Relaxed crystal structures

Ni5O8 (P-1), relaxed in r2SCAN+U:
{"group": "P-1", "cell": {"a": 5.531, "b": 4.83, "c": 5.394, "alpha": 61.77, "beta": 73.04, "gamma": 89.96}, "sites": [["Ni", "2i", 0.8737, 0.7739, 0.4301], ["Ni", "2i", 0.2505, 0.5034, 0.9807], ["Ni", "1d", 0.5, 0, 0], ["O", "2i", 0.9451, 0.2405, 0.2404], ["O", "2i", 0.4279, 0.2209, 0.2203], ["O", "2i", 0.1992, 0.6913, 0.225], ["O", "2i", 0.6674, 0.7074, 0.2281]]}

Ni2O3 (Fddd), relaxed in r2SCAN+U:
{"group": "Fddd", "origin": 2, "cell": {"a": 5.809, "b": 8.229, "c": 16.531}, "sites": [["Ni", "16g", 0.125, 0.125, 0.0402], ["Ni", "16g", 0.125, 0.125, 0.8675], ["O", "16e", 0.3371, 0.125, 0.125], ["O", "32h", 0.3543, 0.1486, 0.9585]]}

MgO2 (Pa-3), relaxed in r2SCAN+U:
{"group": "Pa-3", "cell": {"a": 4.834}, "sites": [["Mg", "4a", 0, 0, 0], ["O", "8c", 0.4112, 0.4112, 0.4112]]}

Ni2O3 (R-3m), relaxed in r2SCAN+U:
{"group": "R-3m", "cell": {"a": 3.045, "c": 17.467}, "sites": [["Ni", "6c", 0, 0, 0.2648], ["O", "3a", 0, 0, 0], ["O", "6c", 0, 0, 0.4581]]}

Ni5O4(O2) (R-3m), relaxed in r2SCAN:
{"group": "R-3m", "cell": {"a": 2.979, "c": 39.038}, "sites": [["Ni", "3a", 0, 0, 0], ["Ni", "6c", 0, 0, 0.3942], ["Ni", "6c", 0, 0, 0.789], ["O", "6c", 0, 0, 0.6971], ["O", "6c", 0, 0, 0.0913], ["O", "6c", 0, 0, 0.4809]]}
